Relaxed crystal structures

Nb2MoO7 (I4mm), relaxed in r2SCAN+rVV10:
{"group": "I4mm", "cell": {"a": 5.734, "c": 7.91}, "sites": [["Nb", "4b", 0, 0.5, 0], ["Mo", "2a", 0, 0, 0.1034], ["O", "2a", 0, 0, 0.3114], ["O", "4b", 0, 0.5, 0.2712], ["O", "8c", 0.2403, 0.2403, 0.0211]]}

Nb2MoO7 (C2/c), relaxed in r2SCAN+rVV10:
{"group": "C2/c", "cell": {"a": 17.526, "b": 4.83, "c": 5.54, "beta": 89.39}, "sites": [["Nb", "8f", 0.0981, 0.2447, 0.1673], ["Mo", "4d", 0.25, 0.25, 0.5], ["O", "4e", 0, 0.0956, 0.25], ["O", "8f", 0.0759, 0.4462, 0.9024], ["O", "8f", 0.1463, 0.062, 0.4983], ["O", "8f", 0.2086, 0.4315, 0.1954]]}

Nb2MoO7 (P21/c), relaxed in r2SCAN+rVV10:
{"group": "P2_1/c", "cell": {"a": 17.104, "b": 4.879, "c": 5.569, "beta": 91.51}, "sites": [["Nb", "4e", 0.0793, 0.9921, 0.1923], ["Nb", "4e", 0.2804, 0.9933, 0.0389], ["Mo", "4e", 0.436, 0.011, 0.3938], ["O", "4e", 0.0318, 0.8212, 0.8485], ["O", "4e", 0.1019, 0.1938, 0.4557], ["O", "4e", 0.1799, 0.8504, 0.1149], ["O", "4e", 0.2582, 0.1964, 0.776], ["O", "4e", 0.3289, 0.8154, 0.3818], ["O", "4e", 0.3925, 0.1842, 0.0825], ["O", "4e", 0.4672, 0.7923, 0.6837]]}

Nb2MoO7 (C2/m), relaxed in r2SCAN+rVV10:
{"group": "C2/m", "cell": {"a": 20.812, "b": 3.777, "c": 12.132, "beta": 121.77}, "sites": [["Mo", "2a", 0, 0, 0], ["Mo", "4i", 0.9363, 0, 0.4052], ["Nb", "4i", 0.1728, 0, -0.0326], ["Nb", "4i", 0.1126, 0, 0.3657], ["Nb", "4i", 0.2903, 0, 0.3519], ["O", "2b", 0, 0.5, 0], ["O", "4i", 0.7068, 0, -0.0064], ["O", "4i", 0.6322, 0, 0.4203], ["O", "4i", 0.8264, 0, 0.4003], ["O", "4i", 0.408, 0, 0.3963], ["O", "4i", 0.0948, 0, -0.0059], ["O", "4i", 0.0569, 0, 0.1944], ["O", "4i", 0.2443, 0, 0.1822], ["O", "4i", 0.8804, 0, 0.2118], ["O", "4i", 0.2119, 0, 0.3802], ["O", "4i", 0.0285, 0, 0.4012]]}

Nb2MoO7 (P21/c), relaxed in r2SCAN+rVV10:
{"group": "P2_1/c", "cell": {"a": 34.196, "b": 4.878, "c": 5.572, "beta": 91.56}, "sites": [["Nb", "4e", 0.0397, 0.9922, 0.1927], ["Nb", "4e", 0.1403, 0.9921, 0.0393], ["Nb", "4e", 0.2197, 0.4921, 0.9246], ["Nb", "4e", 0.3203, 0.4938, 0.7722], ["Mo", "4e", 0.3981, 0.51, 0.1268], ["Mo", "4e", 0.4622, 0.491, 0.3387], ["O", "4e", 0.0159, 0.8212, 0.8486], ["O", "4e", 0.0509, 0.1937, 0.4561], ["O", "4e", 0.09, 0.851, 0.116], ["O", "4e", 0.1291, 0.1938, 0.776], ["O", "4e", 0.1641, 0.8212, 0.3834], ["O", "4e", 0.1959, 0.3212, 0.5806], ["O", "4e", 0.2309, 0.6939, 0.1879], ["O", "4e", 0.27, 0.3504, 0.8478], ["O", "4e", 0.309, 0.6967, 0.5096], ["O", "4e", 0.3446, 0.3147, 0.1146], ["O", "4e", 0.3762, 0.6856, 0.8164], ["O", "4e", 0.4138, 0.2898, 0.415], ["O", "4e", 0.4463, 0.7104, 0.0519], ["O", "4e", 0.4843, 0.31, 0.6485]]}

Nb2MoO7 (P21/c), relaxed in r2SCAN+rVV10:
{"group": "P2_1/c", "cell": {"a": 17.541, "b": 4.877, "c": 5.564, "beta": 99.44}, "sites": [["Nb", "4e", 0.0788, 0.9917, 0.2222], ["Nb", "4e", 0.2826, 0.9931, 0.3267], ["Mo", "4e", 0.4368, 0.0115, 0.0686], ["O", "4e", 0.0326, 0.8204, 0.8631], ["O", "4e", 0.0997, 0.1976, 0.4954], ["O", "4e", 0.1808, 0.8552, 0.2173], ["O", "4e", 0.2619, 0.2005, 0.5774], ["O", "4e", 0.3303, 0.8149, 0.0172], ["O", "4e", 0.3943, 0.1841, 0.355], ["O", "4e", 0.4674, 0.7932, 0.7964]]}

Nb2MoO7 (P1), relaxed in r2SCAN+rVV10:
{"group": "P1", "cell": {"a": 9.1, "b": 4.86, "c": 5.502, "alpha": 90.65, "beta": 90.99, "gamma": 73.96}, "sites": [["Nb", "1a", 0.1962, 0.1466, 0.1673], ["Mo", "1a", 0.5117, 0.9838, 0.5101], ["Mo", "1a", 0.7627, 0.8415, 0.746], ["Nb", "1a", 0.1756, 0.6743, 0.6637], ["Nb", "1a", 0.4884, 0.4794, 0.0109], ["Nb", "1a", 0.8141, 0.3327, 0.2539], ["O", "1a", 0.0084, 0.0601, 0.2239], ["O", "1a", -0.0169, 0.8896, 0.7158], ["O", "1a", 0.1563, 0.3549, 0.8892], ["O", "1a", 0.1461, 0.4642, 0.3906], ["O", "1a", 0.8344, 0.6127, 0.043], ["O", "1a", 0.8353, 0.512, 0.5495], ["O", "1a", 0.2944, 0.8984, 0.495], ["O", "1a", 0.2862, 0.7667, 0.9858], ["O", "1a", 0.7045, 0.0803, 0.4423], ["O", "1a", 0.6905, 0.1988, -0.0348], ["O", "1a", 0.4173, 0.1954, 0.1942], ["O", "1a", 0.4257, 0.3262, 0.69], ["O", "1a", 0.5634, 0.7467, 0.8022], ["O", "1a", 0.5752, 0.624, 0.2877]]}

Nb2MoO7 (P21/c), relaxed in HSE06+D3:
{"group": "P2_1/c", "cell": {"a": 16.944, "b": 4.851, "c": 5.541, "beta": 91.59}, "sites": [["Nb", "4e", 0.0794, 0.9927, 0.1926], ["Nb", "4e", 0.2811, 0.9939, 0.0404], ["Mo", "4e", 0.4369, 0.0113, 0.3967], ["O", "4e", 0.032, 0.8204, 0.8496], ["O", "4e", 0.1019, 0.1941, 0.4545], ["O", "4e", 0.1803, 0.8526, 0.1163], ["O", "4e", 0.259, 0.1962, 0.7789], ["O", "4e", 0.3292, 0.815, 0.3837], ["O", "4e", 0.3934, 0.1847, 0.0848], ["O", "4e", 0.4671, 0.7931, 0.6856]]}

Nb2MoO7 (C2/c), relaxed in HSE06+D3:
{"group": "C2/c", "cell": {"a": 17.36, "b": 4.794, "c": 5.531, "beta": 89.35}, "sites": [["Nb", "8f", 0.0982, 0.2462, 0.165], ["Mo", "4d", 0.25, 0.25, 0.5], ["O", "4e", 0, 0.0976, 0.25], ["O", "8f", 0.0756, 0.4467, 0.9031], ["O", "8f", 0.1461, 0.0608, 0.4968], ["O", "8f", 0.2081, 0.4338, 0.1944]]}
